Relaxed point defects in AgC6F5 (Cmcm)

Each is one defect in a periodic cell, named by the atoms that it adds and removes. Nearby atoms may have rearranged, and its site needn't be the most stable one. Unless it was free, the lattice is the bulk crystal's, which may come from another functional.

One Ag vacancy (Ag7C48F40, charge -1), loosely relaxed in r2SCAN+rVV10:
95
Lattice="0 0 11.034 -9.6771 0 5.517 0 -11.2783 0" pbc="T T T"
F -2.361 -6.719 1.348
C -1.188 -7.402 1.41
F -2.407 -3.834 1.385
F -2.383 -9.389 1.62
C -1.158 -8.777 1.56
C -6.064 -8.086 4.15
C -4.882 -7.343 4.137
F -2.357 -4.553 4.138
C -1.193 -3.866 4.135
C -1.172 -2.485 4.122
F -2.386 -1.869 4.107
C 0 -1.731 4.109
C -4.902 -10.169 4.177
F -2.546 -10.179 4.239
F -7.26 -10.142 4.202
C -6.097 -9.469 4.177
C -3.698 -9.485 4.196
C -3.712 -8.103 4.169
F -2.503 -7.485 4.169
F -4.903 -0.232 4.169
Ag -4.899 -5.643 5.515
F -9.676 -5.354 6.825
C -3.707 -1.796 6.838
F -7.271 -1.148 6.828
F -2.558 -1.096 6.798
F -4.919 -11.05 6.869
F -2.381 -9.418 6.927
C -1.169 -8.798 6.911
C -8.484 -7.404 6.929
C -1.197 -7.417 6.894
C -9.674 -6.7 6.887
F -7.313 -6.718 6.87
F -2.361 -6.733 6.888
C -0.002 -6.718 6.89
F -0.004 -5.377 6.878
C -4.883 -3.942 6.891
F -7.263 -3.833 6.896
F -2.504 -3.792 6.861
C -6.065 -3.199 6.88
C -3.715 -3.178 6.861
C -6.105 -1.816 6.855
C -4.912 -1.113 6.858
F -7.286 -9.387 7.146
C -8.512 -8.779 7.08
C -9.674 -9.513 7.207
Ag -9.674 -0.038 8.248
Ag -4.838 -5.643 8.27
C -0.001 -1.773 9.339
F -2.388 -1.891 9.407
C -1.164 -2.506 9.471
F -2.414 -7.448 9.647
C -1.19 -3.882 9.615
C -8.505 -2.484 9.639
F -7.291 -1.867 9.626
C -4.767 -10.17 9.694
F -2.409 -10.133 9.721
C -5.971 -9.488 9.713
C -3.574 -9.464 9.694
C -5.961 -8.106 9.688
C -3.612 -8.082 9.667
F -7.171 -7.491 9.687
C -4.795 -7.339 9.656
F -9.673 -5.904 9.661
F -0.001 -5.926 9.716
C -9.674 -4.563 9.653
F -7.315 -4.551 9.656
F -2.365 -4.561 9.673
C -8.479 -3.865 9.651
F -4.761 -0.233 9.684
F -7.12 -10.188 9.756
Ag -4.777 -5.641 11.035
Ag -9.675 -0.003 11.027
F -7.115 -1.092 12.312
F -4.757 -11.049 12.386
C -9.673 -9.551 12.443
F -7.29 -9.406 12.447
C -8.504 -8.792 12.429
C -8.481 -7.41 12.412
F -7.319 -6.722 12.408
C -4.789 -3.941 12.409
F -7.166 -3.788 12.374
C -5.955 -3.175 12.378
C -3.605 -3.2 12.398
C -5.967 -1.793 12.354
C -3.57 -1.818 12.374
C -4.762 -1.112 12.375
F -2.404 -1.149 12.35
Ag -9.669 -11.241 13.833
Ag -4.841 -5.642 13.79
F -7.288 -1.896 14.927
C -8.514 -2.504 14.988
C -8.483 -3.879 15.132
F -7.265 -7.457 15.162
C -9.674 -4.58 15.173
F -7.312 -4.565 15.193

One C vacancy (Ag8C47F40, charge +2), loosely relaxed in r2SCAN+rVV10:
95
Lattice="0 0 11.034 -9.6771 0 5.517 0 -11.2783 0" pbc="T T T"
C -0.026 -9.724 1.349
F -2.367 -9.145 1.372
C -1.105 -8.817 1.41
C -0.731 -7.401 1.529
F -2.475 -3.795 1.465
F -1.609 -6.423 1.592
Ag -0.009 -0.153 2.66
Ag -4.821 -5.633 2.85
F -2.553 -10.234 3.975
F -4.958 -0.231 4.013
C -4.914 -10.176 4.072
C -3.694 -9.521 4.054
C -3.674 -8.137 4.117
F -2.447 -7.563 4.078
C -1.177 -2.54 4.108
F -2.378 -1.918 4.073
F -7.275 -10.083 4.192
C -6.088 -9.44 4.168
C -6.019 -8.059 4.245
C -4.821 -7.34 4.215
F -2.354 -4.61 4.189
C -1.198 -3.921 4.155
F -7.286 -4.434 4.348
F -7.203 -7.406 4.364
Ag -4.757 -5.679 5.623
F -9.661 -4.62 6.05
F -4.799 -11.086 6.746
F -2.376 -9.497 6.784
C -1.176 -8.875 6.824
C -5.995 -1.837 6.848
C -3.591 -1.834 6.831
F -7.16 -1.152 6.808
F -2.429 -1.15 6.786
C -4.794 -1.144 6.801
F -7.371 -9.104 6.914
C -1.195 -7.495 6.905
F -2.354 -6.81 6.94
C -5.966 -3.215 6.942
C -3.613 -3.212 6.926
C -8.642 -8.804 6.952
C -4.788 -3.97 6.984
F -7.166 -3.84 6.999
F -2.409 -3.833 6.976
C -9.051 -7.395 7.074
F -8.187 -6.411 7.173
Ag -0.006 -0.018 8.19
Ag -4.813 -5.642 8.369
F -7.153 -10.196 9.489
F -2.374 -1.781 9.468
C -0.002 -1.672 9.544
F -4.774 -0.238 9.516
C -4.79 -10.182 9.574
C -6 -9.502 9.568
C -5.995 -8.121 9.641
F -7.211 -7.521 9.613
C -8.492 -2.535 9.627
C -1.204 -2.435 9.601
F -7.295 -1.906 9.596
C -9.675 -1.783 9.599
F -2.427 -10.14 9.69
C -3.602 -9.472 9.664
C -4.832 -7.348 9.738
F -9.669 -5.947 9.715
C -9.669 -4.609 9.684
F -7.305 -4.596 9.715
C -8.465 -3.915 9.676
C -3.646 -8.093 9.753
F -2.34 -4.483 9.845
C -1.226 -3.769 9.8
F -2.449 -7.463 9.875
Ag -0.022 -0.002 10.897
Ag -9.675 -0.06 10.955
Ag -4.878 -5.683 11.138
F -4.904 -11.08 12.26
C -9.674 -9.632 12.302
F -7.293 -9.511 12.32
C -8.49 -8.882 12.349
F -7.254 -1.181 12.309
C -4.891 -1.138 12.315
F -2.526 -1.111 12.317
C -8.462 -7.502 12.431
C -6.04 -3.226 12.443
C -3.687 -3.192 12.445
C -6.083 -1.847 12.35
C -3.68 -1.814 12.355
C -9.665 -6.808 12.457
F -7.3 -6.824 12.477
F -9.661 -5.474 12.501
C -4.853 -3.966 12.491
F -7.234 -3.867 12.497
F -7.306 -1.734 15.002
C -8.463 -2.411 15.125
F -9.639 -5.779 15.225
C -8.415 -3.745 15.326
C -9.653 -4.505 15.697

One C vacancy (Ag8C47F40, charge -2), loosely relaxed in r2SCAN+rVV10:
95
Lattice="0 0 11.034 -9.6771 0 5.517 0 -11.2783 0" pbc="T T T"
C -0.169 -9.656 1.379
C -1.3 -8.77 1.377
C -0.896 -7.465 1.377
F -1.675 -6.34 1.369
Ag -4.79 -5.564 2.743
Ag -0.108 -11.21 2.814
C -3.715 -8.098 4.041
C -6.061 -8.045 4.037
F -2.496 -7.499 4.046
C -4.87 -7.326 3.972
C -4.937 -10.138 4.144
C -3.725 -9.476 4.124
C -6.118 -9.421 4.118
F -2.355 -4.574 4.097
C -1.206 -3.868 4.092
C -1.215 -2.486 4.113
F -2.445 -1.899 4.114
C -0.067 -1.699 4.127
F -2.582 -10.196 4.173
F -4.964 -0.208 4.177
Ag -0.094 -11.251 5.506
Ag -4.9 -5.742 5.532
F -4.878 -11.051 6.896
C -0.06 -9.563 6.895
F -2.431 -9.378 6.89
F -7.425 -9.169 6.905
C -8.723 -8.752 6.899
C -1.217 -8.78 6.894
F -5.065 -7.594 6.896
C -9.147 -7.449 6.896
C -1.201 -7.397 6.895
F -2.329 -6.67 6.894
F -8.406 -6.304 6.896
C -4.87 -3.953 6.897
F -7.249 -3.818 6.891
F -2.486 -3.803 6.899
C -6.036 -3.196 6.895
C -3.708 -3.192 6.898
C -6.072 -1.814 6.893
C -3.683 -1.811 6.897
F -7.239 -1.138 6.887
C -4.878 -1.112 6.896
F -2.516 -1.122 6.896
Ag -0.093 -11.25 8.283
Ag -4.901 -5.744 8.258
F -2.584 -10.203 9.627
C -4.938 -10.141 9.648
F -9.644 -5.876 9.602
C -9.672 -4.54 9.596
F -7.31 -4.453 9.645
C -8.494 -3.809 9.622
C -8.557 -2.428 9.643
F -4.967 -0.211 9.618
F -7.296 -10.084 9.652
C -3.726 -9.481 9.668
C -6.119 -9.423 9.678
C -3.714 -8.103 9.748
F -2.494 -7.506 9.748
F -7.247 -7.387 9.741
F -2.354 -4.572 9.705
C -1.205 -3.866 9.705
C -1.213 -2.484 9.681
F -2.442 -1.896 9.679
F -7.361 -1.777 9.667
C -0.064 -1.697 9.665
C -6.059 -8.046 9.753
C -4.867 -7.329 9.814
Ag -0.108 -11.208 10.978
Ag -4.786 -5.565 11.048
F -5.075 -10.972 12.41
F -7.357 -9.501 12.414
F -2.613 -9.181 12.398
C -8.545 -8.841 12.413
C -8.48 -7.462 12.413
F -7.302 -6.807 12.411
C -9.659 -6.74 12.414
F -9.625 -5.396 12.413
F -7.229 -3.855 12.409
C -4.844 -3.856 12.412
F -2.477 -3.588 12.414
C -6.055 -3.167 12.41
C -3.718 -3.036 12.411
C -6.16 -1.791 12.409
C -3.769 -1.655 12.41
F -7.361 -1.176 12.406
C -5.003 -1.03 12.411
F -2.65 -0.907 12.407
F -7.249 -7.388 15.08
F -7.294 -10.084 15.186
F -9.641 -5.873 15.226
C -9.67 -4.537 15.232
F -7.309 -4.453 15.195
C -8.492 -3.807 15.209
C -8.555 -2.427 15.185
F -7.359 -1.776 15.165

One C vacancy (Ag8C47F40, charge -4), loosely relaxed in r2SCAN+rVV10:
95
Lattice="0 0 11.034 -9.6771 0 5.517 0 -11.2783 0" pbc="T T T"
C -1.465 -9.559 1.079
C -1.148 -8.255 1.404
F -2.501 -3.716 1.449
F -2.34 -7.384 1.462
Ag -4.795 -5.685 2.799
F -0.128 -5.736 4.04
C -0.09 -4.4 4.023
C -1.197 -2.281 4.032
C -0.018 -1.543 3.989
F -2.546 -10.215 4.065
C -3.698 -9.515 4.11
F -2.451 -4.303 4.135
C -1.259 -3.659 4.054
F -2.402 -1.644 4.102
F -4.913 -0.263 4.126
C -4.903 -10.195 4.168
C -6.055 -8.117 4.248
C -3.705 -8.14 4.157
F -2.493 -7.532 4.181
C -4.872 -7.374 4.218
F -7.262 -10.163 4.327
C -6.095 -9.493 4.251
F -7.249 -7.477 4.279
F -7.226 -4.236 4.28
Ag -4.927 -5.68 5.566
F -9.569 -4.946 5.918
F -2.371 -9.303 6.687
F -2.331 -6.634 6.665
F -4.495 -11.095 6.776
C -1.156 -8.693 6.784
C -1.171 -7.316 6.758
C -5.856 -1.776 6.833
F -2.264 -1.322 6.849
C -4.615 -1.154 6.83
F -6.984 -1.045 6.769
C -0.003 -9.467 6.903
C -4.794 -3.993 6.933
F -7.154 -3.7 6.932
C -3.574 -3.303 6.92
C -5.913 -3.151 6.898
C -3.472 -1.934 6.87
F -2.4 -3.986 6.953
C -9.644 -7.614 7.093
F -7.278 -7.251 7.112
C -8.416 -8.185 7.172
F -6.651 -9.699 7.293
C -8.052 -9.496 7.336
Ag -0.027 -11.19 8.201
Ag -9.315 -10.989 8.192
Ag -4.935 -5.67 8.336
F -2.566 -10.222 9.186
C -3.688 -9.515 9.417
F -2.469 -7.532 9.369
C -3.677 -8.14 9.5
F -7.407 -4.436 9.542
C -8.559 -3.726 9.51
C -8.552 -2.345 9.497
F -7.312 -1.767 9.514
F -2.415 -1.762 9.614
F -4.887 -0.258 9.641
C -4.867 -10.19 9.653
C -4.818 -7.376 9.73
C -1.158 -2.327 9.709
C -0.028 -1.477 9.669
C -1.136 -3.676 9.837
C -6.02 -9.487 9.932
C -5.99 -8.113 9.911
F -2.305 -4.405 9.855
F -7.17 -7.462 10.097
F -7.147 -10.184 10.183
Ag -9.672 -11.117 10.93
Ag -0.415 -11.041 11.019
Ag -4.667 -5.687 11.067
F -2.869 -9.739 11.973
F -9.638 -5.286 12.269
F -7.252 -3.99 12.27
C -6.18 -1.934 12.342
F -7.387 -1.32 12.269
F -5.138 -11.096 12.443
C -9.654 -6.622 12.358
C -4.864 -4 12.401
C -6.08 -3.304 12.353
C -5.033 -1.158 12.388
C -8.517 -8.708 12.543
C -8.477 -7.332 12.523
C -3.744 -3.162 12.454
C -3.797 -1.788 12.45
F -2.665 -1.062 12.495
F -7.308 -6.671 12.647
F -7.316 -9.334 12.698
F -9.561 -5.649 14.894
F -7.309 -1.597 15.073
C -8.517 -2.242 15.208
C -8.446 -3.592 15.328
C -9.598 -4.423 15.626

One C vacancy (Ag8C47F40, charge +1, atomic moments summing to 0.7 μB), loosely relaxed in r2SCAN+rVV10:
95
Lattice="0 0 11.034 -9.6771 0 5.517 0 -11.2783 0" pbc="T T T"
C -0.019 -9.728 1.325
F -2.394 -9.177 1.366
C -1.116 -8.827 1.422
F -2.475 -3.792 1.466
C -0.719 -7.466 1.572
F -1.552 -6.442 1.663
Ag -0.01 -0.135 2.646
Ag -4.823 -5.636 2.853
F -2.555 -10.227 3.996
F -4.954 -0.23 4.001
C -4.917 -10.172 4.061
C -3.698 -9.513 4.061
C -6.094 -9.445 4.145
C -3.683 -8.132 4.136
F -2.458 -7.547 4.125
C -1.197 -3.907 4.144
C -1.178 -2.526 4.102
F -2.381 -1.905 4.072
C -0.001 -1.77 4.078
F -7.279 -10.097 4.159
C -6.031 -8.067 4.228
C -4.834 -7.347 4.22
F -2.355 -4.594 4.176
F -7.218 -7.414 4.335
F -7.292 -4.446 4.342
Ag -0.001 -0.038 5.413
Ag -4.788 -5.683 5.624
F -9.665 -4.666 6.044
F -4.79 -11.074 6.744
F -2.375 -9.496 6.789
C -1.173 -8.874 6.826
C -5.992 -1.824 6.846
C -3.595 -1.832 6.831
F -2.428 -1.154 6.787
F -7.157 -1.138 6.808
C -4.791 -1.134 6.8
F -7.326 -9.162 6.909
C -1.193 -7.494 6.9
F -2.35 -6.807 6.93
C -5.969 -3.203 6.938
C -3.622 -3.211 6.922
C -8.606 -8.821 6.953
C -4.798 -3.962 6.977
F -7.175 -3.82 6.994
F -2.416 -3.835 6.966
C -9.01 -7.461 7.1
F -8.184 -6.436 7.213
Ag -0.004 -0.017 8.203
Ag -4.825 -5.636 8.37
F -7.149 -10.201 9.518
F -2.377 -1.783 9.483
F -4.765 -0.235 9.514
C -4.786 -10.176 9.572
C -5.996 -9.502 9.58
C -3.599 -9.463 9.649
C -8.496 -2.52 9.622
C -1.202 -2.434 9.616
F -7.297 -1.892 9.598
C -0.002 -1.669 9.575
F -2.422 -10.129 9.659
C -5.993 -8.121 9.656
C -3.645 -8.085 9.736
F -7.21 -7.52 9.65
C -4.831 -7.349 9.736
F -9.669 -5.934 9.707
C -9.67 -4.596 9.673
F -7.307 -4.58 9.705
C -8.469 -3.901 9.666
F -2.449 -7.447 9.841
F -2.35 -4.479 9.843
C -1.226 -3.77 9.804
Ag -0.011 -11.256 10.886
Ag -4.859 -5.685 11.139
F -4.907 -11.075 12.26
C -9.674 -9.632 12.304
F -7.295 -9.513 12.324
F -7.256 -1.18 12.313
C -4.892 -1.134 12.317
F -2.528 -1.111 12.318
C -8.492 -8.882 12.351
C -8.463 -7.502 12.426
C -9.664 -6.807 12.448
C -6.037 -3.225 12.444
C -3.69 -3.191 12.447
C -6.081 -1.845 12.353
C -3.684 -1.811 12.357
F -7.3 -6.824 12.465
F -9.658 -5.471 12.48
C -4.853 -3.963 12.493
F -7.234 -3.864 12.492
F -7.303 -1.75 15.017
C -8.47 -2.418 15.14
F -9.651 -5.783 15.197
C -8.427 -3.754 15.327
C -9.661 -4.512 15.694

One C vacancy (Ag8C47F40, charge -1, atomic moments summing to 0.6 μB), loosely relaxed in r2SCAN+rVV10:
95
Lattice="0 0 11.034 -9.6771 0 5.517 0 -11.2783 0" pbc="T T T"
C -0.145 -9.642 1.379
C -1.229 -8.739 1.378
C -0.819 -7.369 1.376
F -1.629 -6.304 1.373
Ag -0.101 -11.264 2.786
F -2.489 -7.514 3.948
C -3.717 -8.106 4.004
C -4.87 -7.33 3.976
C -4.93 -10.153 4.139
F -2.569 -10.196 4.103
C -3.721 -9.484 4.09
C -6.11 -9.431 4.136
C -6.055 -8.054 4.064
F -2.361 -4.574 4.103
C -0.002 -4.532 4.091
C -1.216 -3.865 4.104
C -1.222 -2.483 4.122
F -2.444 -1.889 4.119
C -0.067 -1.702 4.134
F -7.292 -10.089 4.197
F -4.956 -0.219 4.175
Ag -4.898 -5.733 5.52
Ag -0.094 0.001 5.517
F -4.899 -11.056 6.896
C -0.065 -9.581 6.895
F -2.438 -9.405 6.89
F -7.456 -9.121 6.892
C -1.225 -8.804 6.894
C -8.726 -8.746 6.894
F -5.316 -7.497 6.895
C -9.127 -7.369 6.893
C -1.214 -7.42 6.895
F -2.351 -6.703 6.893
F -8.329 -6.302 6.89
C -4.877 -3.957 6.896
F -7.26 -3.829 6.89
F -2.494 -3.806 6.897
C -6.046 -3.204 6.893
C -3.716 -3.195 6.896
C -6.084 -1.823 6.892
C -3.694 -1.813 6.895
F -7.255 -1.143 6.887
C -4.892 -1.119 6.895
F -2.529 -1.121 6.893
Ag -4.9 -5.735 8.272
Ag -0.093 0 8.273
F -7.29 -10.09 9.605
F -9.653 -5.872 9.592
F -7.316 -4.463 9.649
C -8.495 -3.812 9.633
F -4.954 -0.22 9.621
C -4.929 -10.153 9.656
F -2.568 -10.196 9.7
C -3.72 -9.484 9.706
C -6.109 -9.432 9.662
C -6.054 -8.055 9.731
F -7.25 -7.406 9.688
F -2.361 -4.573 9.701
C -0.002 -4.532 9.703
C -1.216 -3.864 9.693
C -1.222 -2.482 9.673
C -8.555 -2.431 9.651
F -2.444 -1.888 9.674
F -7.363 -1.78 9.67
C -0.067 -1.701 9.659
C -3.715 -8.106 9.789
F -2.488 -7.513 9.848
C -4.869 -7.33 9.816
Ag -0.101 -11.263 11.006
Ag -4.816 -5.556 11.046
F -5.036 -10.964 12.409
F -7.361 -9.512 12.412
F -2.521 -9.083 12.411
C -8.551 -8.856 12.412
C -8.491 -7.476 12.411
C -9.675 -6.757 12.413
F -7.316 -6.819 12.409
F -9.643 -5.415 12.413
C -4.844 -3.851 12.413
F -7.228 -3.833 12.409
F -2.471 -3.606 12.413
C -6.05 -3.153 12.41
C -3.709 -3.043 12.411
C -6.143 -1.775 12.409
C -3.751 -1.663 12.409
F -7.34 -1.151 12.404
C -4.98 -1.025 12.409
F -2.626 -0.917 12.405
Ag -4.817 -5.555 13.778
F -7.251 -7.405 15.141
F -9.653 -5.871 15.234
F -7.317 -4.462 15.191
C -8.496 -3.81 15.198
C -8.555 -2.43 15.179
F -7.363 -1.778 15.164

One C vacancy (Ag8C47F40, charge -3, atomic moments summing to 0.6 μB), relaxed in r2SCAN+rVV10:
95
Lattice="0 0 11.034 -9.6771 0 5.517 0 -11.2783 0" pbc="T T T"
C -1.498 -9.534 1.063
C -1.159 -8.232 1.358
F -2.357 -7.333 1.391
F -2.49 -3.729 1.495
Ag -4.811 -5.685 2.806
F -2.554 -10.182 4.018
C -0.094 -4.405 4.044
C -1.192 -2.279 4.038
C -0.009 -1.547 3.988
C -4.907 -10.169 4.14
C -3.704 -9.488 4.082
C -3.716 -8.109 4.129
F -2.515 -7.492 4.131
F -0.135 -5.738 4.092
C -1.26 -3.659 4.07
F -2.396 -1.64 4.093
F -4.908 -0.235 4.115
C -6.103 -9.479 4.233
C -6.075 -8.098 4.229
C -4.892 -7.359 4.188
F -2.452 -4.299 4.155
F -7.26 -10.154 4.295
F -7.267 -7.465 4.253
F -7.224 -4.226 4.293
Ag -4.988 -5.697 5.585
F -9.57 -4.912 5.932
F -2.372 -9.313 6.65
C -1.177 -7.323 6.749
F -2.339 -6.645 6.651
F -4.491 -11.125 6.79
C -1.159 -8.702 6.76
C -5.867 -1.783 6.838
C -4.62 -1.178 6.835
F -6.982 -1.045 6.77
C -0.005 -9.469 6.88
C -3.594 -3.329 6.944
C -5.934 -3.162 6.919
C -3.478 -1.957 6.88
F -2.272 -1.355 6.854
C -4.819 -3.996 6.967
F -2.43 -4.018 6.979
F -7.174 -3.7 6.955
C -8.424 -8.186 7.141
C -9.65 -7.615 7.065
F -7.263 -7.243 7.082
F -6.638 -9.696 7.336
C -8.049 -9.488 7.332
Ag -0.032 -11.197 8.197
Ag -9.279 -11 8.199
Ag -4.972 -5.697 8.328
F -2.547 -10.214 9.16
F -2.454 -7.509 9.31
C -3.658 -9.503 9.408
C -3.649 -8.125 9.468
C -8.56 -3.735 9.53
C -8.547 -2.353 9.507
F -7.304 -1.784 9.514
F -7.41 -4.447 9.565
F -2.413 -1.749 9.62
F -4.858 -0.241 9.641
C -4.834 -10.175 9.664
C -4.796 -7.368 9.695
C -1.156 -2.315 9.718
C -0.028 -1.462 9.676
C -5.99 -9.476 9.944
C -5.963 -8.099 9.91
F -2.315 -4.387 9.877
C -1.139 -3.665 9.85
F -7.142 -7.453 10.076
F -7.116 -10.171 10.182
Ag -9.656 -11.13 10.933
Ag -0.438 -11.039 11.028
Ag -4.573 -5.729 11.1
F -2.911 -9.74 12.021
F -9.652 -5.29 12.292
F -7.232 -4.022 12.316
C -6.174 -1.962 12.349
F -7.375 -1.354 12.285
F -5.14 -11.134 12.414
C -9.663 -6.625 12.366
C -4.847 -4.013 12.435
C -6.066 -3.337 12.365
C -5.027 -1.189 12.406
C -8.522 -8.712 12.531
C -8.486 -7.334 12.523
C -3.728 -3.185 12.473
C -3.786 -1.804 12.459
F -2.665 -1.074 12.503
F -7.318 -6.672 12.644
F -7.319 -9.334 12.682
F -9.567 -5.641 14.916
F -7.309 -1.59 15.079
C -8.52 -2.232 15.218
C -8.447 -3.582 15.341
C -9.601 -4.412 15.628

One F vacancy (Ag8C48F39, charge +1), loosely relaxed in r2SCAN+rVV10:
95
Lattice="0 0 11.034 -9.6771 0 5.517 0 -11.2783 0" pbc="T T T"
C -1.469 -8.614 1.326
C -0.617 -9.704 1.358
C -0.802 -7.394 1.373
F -1.49 -6.253 1.422
F -2.445 -3.7 1.458
Ag -0.391 -0.019 2.748
Ag -4.839 -5.587 2.769
C -4.816 -10.125 4.132
F -2.457 -10.085 4.092
C -6.014 -9.433 4.146
C -3.632 -9.41 4.125
C -3.659 -8.029 4.129
F -2.456 -7.402 4.087
C -4.842 -7.289 4.143
C -0.053 -1.693 4.106
F -4.807 -0.185 4.127
F -7.177 -10.134 4.169
C -6.012 -8.051 4.151
F -7.226 -7.447 4.193
F -2.352 -4.554 4.204
C -1.207 -3.85 4.164
C -1.214 -2.469 4.156
F -2.429 -1.863 4.175
Ag -9.213 -11.253 5.478
Ag -4.863 -5.593 5.531
C -8.987 -9.628 6.814
F -7.275 -3.74 6.827
F -7.243 -1.048 6.838
F -4.892 -10.981 6.883
C -0.012 -9.6 6.885
F -2.388 -9.434 6.911
C -1.175 -8.826 6.905
C -8.274 -8.45 6.904
F -6.946 -8.362 6.877
C -1.183 -7.443 6.916
C -9.073 -7.31 6.914
F -2.332 -6.739 6.929
F -8.509 -6.102 6.908
C -4.891 -3.878 6.888
F -2.511 -3.745 6.943
C -6.066 -3.125 6.858
C -3.716 -3.123 6.916
C -6.075 -1.744 6.859
C -3.686 -1.74 6.917
F -2.522 -1.059 6.936
C -4.883 -1.043 6.889
Ag -0.053 -0.02 8.245
Ag -4.877 -5.566 8.278
F -7.236 -10.072 9.49
F -7.253 -7.385 9.545
C -4.876 -10.095 9.638
C -6.07 -9.393 9.588
C -6.048 -8.011 9.609
F -9.64 -5.857 9.631
C -9.669 -4.52 9.634
F -7.307 -4.451 9.595
C -8.484 -3.798 9.608
C -8.534 -2.416 9.596
F -7.35 -1.762 9.562
F -4.882 -0.156 9.634
C -3.68 -9.398 9.694
C -3.7 -8.016 9.694
C -4.872 -7.262 9.658
F -0.189 -5.841 9.726
C -0.12 -4.506 9.706
F -2.481 -4.373 9.746
C -1.286 -3.755 9.726
C -1.197 -2.374 9.722
F -2.516 -10.08 9.783
F -2.493 -7.395 9.773
F -2.361 -1.687 9.75
Ag -9.667 -0.007 11.017
Ag -4.848 -5.578 11.052
F -4.897 -10.985 12.399
F -7.309 -9.506 12.377
C -8.502 -8.861 12.396
F -2.799 -8.665 12.391
C -8.461 -7.479 12.407
C -9.65 -6.764 12.428
F -7.289 -6.814 12.397
F -9.631 -5.425 12.437
C -4.824 -3.883 12.439
F -7.208 -3.803 12.392
C -6.015 -3.155 12.406
C -6.06 -1.773 12.386
C -3.674 -1.724 12.441
F -7.24 -1.12 12.356
C -4.881 -1.047 12.407
C -3.665 -3.105 12.457
F -2.524 -1 12.455
F -7.444 -4.613 15.145
F -7.298 -1.915 15.136
C -8.564 -3.871 15.171
C -8.529 -2.49 15.16
C -9.664 -1.675 15.202

One F vacancy (Ag8C48F39, charge -1), loosely relaxed in r2SCAN+rVV10:
95
Lattice="0 0 11.034 -9.6771 0 5.517 0 -11.2783 0" pbc="T T T"
F -2.392 -9.411 1.373
C -1.166 -8.772 1.374
C -1.129 -7.39 1.371
Ag -4.755 -5.661 2.748
Ag -0.008 -11.22 2.757
F -7.193 -10.167 4.12
C -4.836 -10.171 4.138
C -6.035 -9.477 4.128
C -6.014 -8.096 4.12
C -4.839 -7.344 4.135
F -2.36 -4.506 4.137
C 0.001 -4.536 4.117
C -1.192 -3.83 4.112
C -1.17 -2.448 4.108
F -2.382 -1.829 4.12
C 0 -1.688 4.105
F -4.835 -0.235 4.139
F -2.48 -10.163 4.167
C -3.64 -9.475 4.15
C -3.662 -8.094 4.154
F -2.462 -7.468 4.181
F 0.001 -5.867 4.194
F -7.297 -1.828 4.161
Ag -4.92 -5.662 5.523
Ag 0 -0.007 5.516
F -4.803 -11.06 6.895
C -9.67 -9.543 6.895
F -2.378 -9.463 6.891
F -7.281 -9.418 6.899
C -8.501 -8.768 6.896
C -1.172 -8.839 6.894
C -1.199 -7.457 6.892
C -8.543 -7.387 6.891
F -7.276 -6.763 6.891
F -2.362 -6.778 6.887
C -0.001 -6.762 6.894
C -9.676 -6.622 6.89
F -0.002 -5.422 6.893
C -4.862 -3.955 6.895
F -2.476 -3.856 6.895
F -7.238 -3.79 6.89
C -6.027 -3.186 6.893
C -3.676 -3.219 6.895
C -6.029 -1.803 6.893
C -3.639 -1.838 6.894
F -2.467 -1.169 6.891
F -7.181 -1.106 6.889
C -4.824 -1.122 6.895
Ag -4.923 -5.663 8.266
Ag -0.001 -0.007 8.28
F -2.481 -10.163 9.635
C -3.641 -9.475 9.644
C -3.663 -8.094 9.637
F -2.463 -7.468 9.61
C -8.483 -3.83 9.63
C -8.507 -2.448 9.626
F -7.296 -1.827 9.641
F -7.194 -10.168 9.687
C -4.838 -10.171 9.656
C -6.036 -9.478 9.67
C -6.015 -8.096 9.674
F -7.216 -7.472 9.701
C -4.84 -7.344 9.654
F -7.315 -4.504 9.656
F -2.361 -4.508 9.664
C 0 -4.538 9.676
C -1.193 -3.833 9.684
C -1.171 -2.45 9.687
F -2.384 -1.831 9.674
C -0.001 -1.69 9.688
F -4.836 -0.236 9.656
Ag -0.008 -11.222 11.035
Ag -4.753 -5.661 11.042
F -4.875 -11.059 12.412
C -9.675 -9.593 12.414
F -7.294 -9.458 12.415
C -8.503 -8.836 12.413
C -8.479 -7.455 12.411
F -7.317 -6.772 12.409
F -2.393 -6.76 12.395
C -4.81 -3.953 12.413
F -7.195 -3.855 12.409
F -2.432 -3.787 12.413
C -5.996 -3.217 12.411
C -3.645 -3.184 12.411
C -6.038 -1.836 12.41
C -3.647 -1.802 12.41
F -7.211 -1.168 12.406
C -4.852 -1.121 12.412
F -2.496 -1.103 12.407
F -7.215 -7.472 15.126
F -9.676 -5.868 15.11
F -7.315 -4.505 15.184
C -8.484 -3.831 15.202
C -8.508 -2.45 15.204
